Relaxed point defects in GaInN2 (Pna21)

Each is one defect in a periodic cell, named by the atoms that it adds and removes. Nearby atoms may have rearranged, and its site needn't be the most stable one. Unless it was free, the lattice is the bulk crystal's, which may come from another functional.

In in place of one N atom (Ga16In17N31, charge +2), loosely relaxed in r2SCAN+rVV10:
64
Lattice="-5.7866 -6.7247 5.4326 5.7866 -6.7247 5.4326 -5.7866 6.7247 5.4326" pbc="T T T"
N 0.566 -2.412 2.174
Ga -0.618 -1.07 2.836
N -3.386 -5.789 4.728
N -3.286 -2.662 4.715
N -0.372 -0.726 4.728
N 2.332 -5.798 4.918
N -0.574 -4.313 4.87
N -3.471 0.964 4.879
Ga -2.439 -4.223 5.443
Ga 3.342 -4.224 5.43
In 0.546 -2.574 5.416
In -2.43 -0.834 5.411
In -5.238 4.178 5.43
Ga 0.448 -5.864 5.454
In -5.277 -2.545 5.452
Ga -5.336 0.85 5.459
Ga -2.507 2.518 5.494
In -6.073 -5.791 6.701
N 0.392 -5.992 7.388
N 3.5 -4.168 7.43
N -2.471 -4.069 7.383
N -5.405 0.764 7.399
N -2.64 2.65 7.421
N 0.676 -2.519 7.547
N -2.31 -0.926 7.545
N -5.146 -2.291 7.59
N -8.023 -1.039 7.554
N 0.517 -9.095 7.673
N 3.334 -7.762 7.651
N -2.405 -7.564 7.654
Ga -0.464 -1.034 8.024
Ga -3.295 -2.49 8.135
Ga 2.361 -9.306 8.236
Ga -3.368 -9.185 8.188
Ga -0.489 -7.504 8.196
In 2.375 -5.897 8.159
In -0.503 -4.227 8.16
Ga -6.2 -0.797 8.181
In -3.419 0.812 8.188
In -6.289 2.529 8.158
In -3.518 -5.734 8.261
In -6.134 -3.887 8.566
N -0.39 -0.86 9.958
N -3.237 -9.375 10.114
N -0.347 -7.459 10.122
N -9.02 -2.625 10.107
N -3.259 -2.624 10.084
N -6.168 -0.718 10.126
N -0.527 -11.113 10.288
N -0.561 -4.311 10.318
N -3.451 -5.787 10.463
N -6.343 -4.261 10.652
In -2.335 -7.59 10.831
Ga -2.414 -4.172 10.873
In -2.346 -0.864 10.888
In -8.169 -0.813 10.903
Ga -5.315 -5.892 10.982
In -5.183 -2.401 10.98
N -2.492 -4.032 12.805
N -5.357 -6.011 13.041
In -3.16 -5.924 13.374
In -6.413 -4.1 13.392
Ga -3.257 -9.284 13.596
Ga -5.221 -5.945 15.153

In in place of one N atom (Ga16In17N31, charge +4), loosely relaxed in r2SCAN+rVV10:
64
Lattice="-5.7866 -6.7247 5.4326 5.7866 -6.7247 5.4326 -5.7866 6.7247 5.4326" pbc="T T T"
N 0.553 -2.338 2.16
N -2.331 -0.932 2.189
Ga -0.63 -1.099 2.991
N -3.269 -2.634 4.7
N -0.388 -0.741 4.823
N -3.549 -5.787 4.893
N 2.316 -5.787 4.908
N -0.593 -4.316 4.891
N -3.485 0.943 4.876
Ga -2.455 -4.21 5.447
Ga 3.339 -4.234 5.433
In -5.267 -2.537 5.436
Ga -2.509 2.503 5.44
In -5.253 4.147 5.412
Ga 0.444 -5.872 5.454
In 0.534 -2.588 5.488
In -2.451 -0.822 5.49
Ga -5.345 0.837 5.451
In -5.268 -6.16 6.536
N 0.375 -5.967 7.387
N -2.519 -4.107 7.4
N 3.307 -4.11 7.387
N -5.407 0.73 7.391
N -2.654 2.653 7.37
N 0.604 -9.054 7.572
N -2.331 -7.65 7.611
N -5.195 -2.425 7.606
N 0.6 -2.439 7.632
N -8.054 -1.016 7.6
N -2.343 -0.949 7.636
Ga -0.507 -0.969 8.103
Ga -3.382 -9.199 8.189
Ga 2.428 -9.242 8.207
Ga -0.423 -7.517 8.175
In 2.353 -5.879 8.159
In -0.498 -4.203 8.164
Ga -3.338 -2.53 8.178
Ga -6.2 -0.841 8.174
In -3.427 0.833 8.191
In -6.257 2.517 8.174
In -6.363 -4.052 8.306
In -3.156 -5.847 8.406
N -3.284 -9.382 10.112
N -0.368 -7.464 10.108
N -9.049 -2.624 10.111
N -3.241 -2.633 10.111
N -6.167 -0.714 10.105
N -0.581 -11.026 10.24
N -0.349 -0.69 10.181
N -0.578 -4.319 10.322
N -6.361 -4.302 10.437
N -3.451 -5.795 10.502
In -2.33 -7.651 10.885
Ga -2.41 -4.159 10.925
In -5.224 -2.467 10.853
In -8.145 -0.843 10.859
In -2.401 -0.83 10.879
Ga -5.341 -5.869 10.967
N -2.468 -4.032 12.855
N -5.408 -5.949 13.01
In -3.177 -5.911 13.387
In -6.46 -3.933 13.377
Ga -3.321 -9.256 13.615
Ga -5.341 -5.742 14.97

In in place of one N atom (Ga16In17N31, charge -2), loosely relaxed in r2SCAN+rVV10:
64
Lattice="-5.7866 -6.7247 5.4326 5.7866 -6.7247 5.4326 -5.7866 6.7247 5.4326" pbc="T T T"
N 0.583 -2.403 2.176
Ga -0.443 -0.888 2.747
N -3.178 -2.655 4.511
N -0.38 -0.745 4.682
N 2.298 -5.793 4.85
N -3.485 -5.715 4.95
N -0.541 -4.268 4.896
N -3.49 0.891 4.917
In -5.307 -2.596 5.002
Ga -5.369 -5.831 5.45
Ga 3.335 -4.227 5.415
Ga 0.454 -5.842 5.458
Ga -2.412 -4.168 5.466
In 0.542 -2.507 5.476
In -2.398 -0.904 5.472
Ga -5.369 0.809 5.458
Ga -2.52 2.485 5.484
In -5.267 4.181 5.46
N -5.432 -6.098 7.367
N 0.423 -6.029 7.365
N -2.282 -4.156 7.402
N 3.139 -4.166 7.363
N -5.491 0.891 7.393
N -2.651 2.607 7.404
N 0.549 -9.14 7.497
In -5.161 -2.414 7.514
N -2.391 -7.665 7.605
N 3.493 -7.659 7.576
N 0.62 -2.41 7.621
N -2.11 -0.871 7.614
Ga 2.453 -9.229 8.02
Ga -0.504 -7.556 8.041
In -3.442 -5.806 8.123
In -3.481 0.733 8.132
Ga -3.362 -9.238 8.197
In 2.352 -5.965 8.193
In -0.349 -4.242 8.182
Ga -0.305 -0.802 8.187
Ga -6.459 -0.589 8.247
In -6.327 2.629 8.195
In -6.462 -4.422 8.264
Ga -2.934 -2.528 8.259
N -0.426 -7.392 9.962
N -0.666 -11.145 10.097
N -3.257 -9.338 10.134
N -9.058 -2.654 10.101
N -0.299 -0.738 10.118
N -3.119 -2.607 10.217
N -6.277 -0.627 10.206
N -3.46 -5.768 10.285
N -0.537 -4.319 10.314
N -6.427 -4.384 10.485
In -5.266 -2.515 10.63
In -2.34 -7.543 10.892
Ga -5.308 -5.913 10.888
Ga -2.399 -4.245 10.888
In -8.254 -0.827 10.904
In -2.308 -0.764 10.866
N -5.352 -5.972 12.805
N -2.499 -4.1 12.801
N -2.499 -7.55 13.056
In -6.39 -4.225 13.369
Ga -3.301 -9.238 13.589
In -3.458 -5.773 13.664

In in place of one N atom (Ga16In17N31, charge +3, atomic moments summing to 0.7 μB), loosely relaxed in r2SCAN+rVV10:
64
Lattice="-5.7866 -6.7247 5.4326 5.7866 -6.7247 5.4326 -5.7866 6.7247 5.4326" pbc="T T T"
N 0.546 -2.391 2.176
N -2.313 -0.936 2.21
Ga -0.6 -1.107 2.998
N -3.271 -2.635 4.707
N -0.393 -0.735 4.833
N -3.558 -5.767 4.871
N 2.317 -5.786 4.904
N -0.596 -4.314 4.912
N -3.483 0.947 4.866
Ga 3.326 -4.212 5.418
Ga -2.503 2.512 5.418
In -5.26 4.155 5.424
Ga 0.447 -5.872 5.465
Ga -2.461 -4.213 5.465
In 0.524 -2.577 5.508
In -5.273 -2.539 5.453
In -2.453 -0.818 5.486
Ga -5.339 0.845 5.452
In -5.176 -6.235 6.626
N -2.666 2.632 7.346
N 0.389 -5.962 7.397
N -2.526 -4.14 7.42
N 3.247 -4.067 7.364
N -5.405 0.719 7.39
N 0.653 -9.055 7.523
N -2.232 -7.74 7.612
N -5.203 -2.416 7.623
N 0.577 -2.418 7.649
N -8.07 -0.997 7.605
N -2.347 -0.964 7.633
In 2.376 -5.864 8.148
Ga -0.511 -0.938 8.12
Ga 2.443 -9.251 8.205
Ga -3.378 -9.22 8.182
Ga -0.366 -7.542 8.174
In -0.502 -4.202 8.169
In -6.362 -4.136 8.203
Ga -3.341 -2.551 8.18
Ga -6.214 -0.844 8.174
In -3.422 0.822 8.186
In -6.259 2.489 8.192
In -3.126 -5.942 8.413
N -0.649 -10.906 10.101
N -3.314 -9.362 10.109
N -0.356 -7.457 10.111
N -9.06 -2.611 10.112
N -3.226 -2.626 10.114
N -6.178 -0.697 10.103
N -0.356 -0.672 10.197
N -0.576 -4.313 10.325
N -6.364 -4.298 10.396
N -3.442 -5.796 10.522
In -5.232 -2.472 10.8
In -2.322 -7.654 10.893
Ga -2.41 -4.162 10.929
In -8.152 -0.833 10.875
In -2.395 -0.823 10.902
Ga -5.344 -5.856 10.963
N -2.457 -4.041 12.86
N -5.428 -5.927 13.032
In -6.462 -3.898 13.327
In -3.227 -5.901 13.406
Ga -3.339 -9.237 13.618
Ga -5.4 -5.68 15.047

In in place of one N atom (Ga16In17N31, charge +1, atomic moments summing to 2.1 μB), loosely relaxed in r2SCAN+rVV10:
64
Lattice="-5.7866 -6.7247 5.4326 5.7866 -6.7247 5.4326 -5.7866 6.7247 5.4326" pbc="T T T"
N 0.556 -2.488 2.185
Ga -0.639 -1.171 2.916
N -3.393 -5.765 4.706
N -3.279 -2.651 4.692
N -0.426 -0.789 4.776
N 2.331 -5.791 4.913
N -0.562 -4.327 4.889
N -3.475 0.956 4.851
Ga -2.432 -4.219 5.432
Ga 3.353 -4.215 5.42
In -5.281 -2.571 5.439
In 0.546 -2.576 5.449
Ga -5.336 0.85 5.426
In -5.271 4.212 5.449
Ga 0.458 -5.881 5.469
In -2.456 -0.832 5.463
Ga -2.513 2.521 5.465
In -5.424 -5.935 7.272
N 0.394 -5.99 7.404
N -2.433 -4.061 7.377
N 3.207 -4.043 7.364
N -5.397 0.74 7.365
N -2.618 2.627 7.38
N 0.588 -9.14 7.587
N -2.245 -7.721 7.586
N 3.384 -7.739 7.604
N 0.583 -2.396 7.573
N -5.186 -2.32 7.589
N -8.067 -0.979 7.599
N -2.365 -0.935 7.593
In 2.41 -5.886 8.132
Ga -0.492 -0.867 8.05
Ga 2.399 -9.299 8.193
Ga -3.351 -9.229 8.171
Ga -0.384 -7.586 8.171
In -0.437 -4.166 8.156
Ga -3.328 -2.524 8.158
Ga -6.216 -0.781 8.171
In -3.426 0.829 8.185
In -6.307 2.459 8.173
In -3.054 -5.874 8.333
In -6.486 -3.822 8.361
N -0.391 -0.779 9.985
N -0.615 -10.99 10.135
N -3.266 -9.362 10.096
N -0.348 -7.468 10.106
N -9.062 -2.609 10.106
N -3.243 -2.63 10.092
N -6.157 -0.717 10.109
Ga 0.482 -12.561 10.265
N -0.559 -4.301 10.309
N -3.421 -5.798 10.45
N -6.382 -4.256 10.46
Ga -5.349 -5.885 10.835
In -2.327 -7.625 10.889
Ga -2.41 -4.171 10.898
In -5.211 -2.469 10.886
In -8.165 -0.808 10.858
In -2.343 -0.835 10.869
N -5.426 -5.988 12.793
N -2.485 -4.063 12.817
In -3.367 -5.899 13.397
In -6.372 -4.148 13.396
Ga -3.386 -9.193 13.601

In in place of one N atom (Ga16In17N31, charge -1, atomic moments summing to 0.7 μB), loosely relaxed in r2SCAN+rVV10:
64
Lattice="-5.7866 -6.7247 5.4326 5.7866 -6.7247 5.4326 -5.7866 6.7247 5.4326" pbc="T T T"
N 0.581 -2.399 2.167
Ga -0.442 -0.875 2.744
N -3.178 -2.653 4.516
N -0.375 -0.747 4.677
N 2.294 -5.795 4.853
N -3.475 -5.728 4.943
N -0.548 -4.283 4.893
N -3.491 0.892 4.913
Ga -5.364 -5.836 5.445
Ga 3.334 -4.228 5.411
Ga -5.366 0.801 5.444
Ga 0.457 -5.844 5.462
Ga -2.419 -4.168 5.456
In 0.536 -2.515 5.469
In -2.391 -0.897 5.459
Ga -2.52 2.484 5.48
In -5.266 4.176 5.451
N -5.434 -6.058 7.376
N 0.384 -6.016 7.366
N 3.126 -4.176 7.357
N -2.365 -4.097 7.405
N -5.478 0.837 7.395
N -2.642 2.618 7.398
N 0.555 -9.144 7.518
In -5.153 -2.411 7.485
N -2.39 -7.661 7.603
N 3.49 -7.654 7.583
N 0.609 -2.414 7.616
N -2.096 -0.837 7.604
Ga 2.468 -9.235 8.028
Ga -0.508 -7.56 8.046
In -3.439 -5.816 8.13
In -3.455 0.759 8.139
Ga -3.361 -9.235 8.194
In 2.324 -5.968 8.189
In -0.4 -4.229 8.174
Ga -0.293 -0.798 8.189
In -6.309 2.622 8.187
In -6.501 -4.404 8.274
Ga -2.917 -2.444 8.297
Ga -6.474 -0.545 8.305
N -0.429 -7.399 9.967
N -0.666 -11.152 10.097
N -3.262 -9.343 10.13
N -9.056 -2.657 10.094
N -0.301 -0.742 10.121
N -3.124 -2.605 10.225
N -6.259 -0.655 10.211
N -3.457 -5.766 10.286
N -0.538 -4.326 10.314
In 0.478 -9.326 10.396
N -6.421 -4.386 10.486
In -5.256 -2.535 10.674
In -2.35 -7.547 10.871
Ga -5.305 -5.921 10.884
Ga -2.395 -4.247 10.89
In -8.257 -0.841 10.907
In -2.305 -0.756 10.881
N -5.323 -5.981 12.803
N -2.483 -4.107 12.803
N -2.45 -7.593 13.045
In -6.382 -4.242 13.369
Ga -3.318 -9.259 13.586
In -3.433 -5.791 13.655
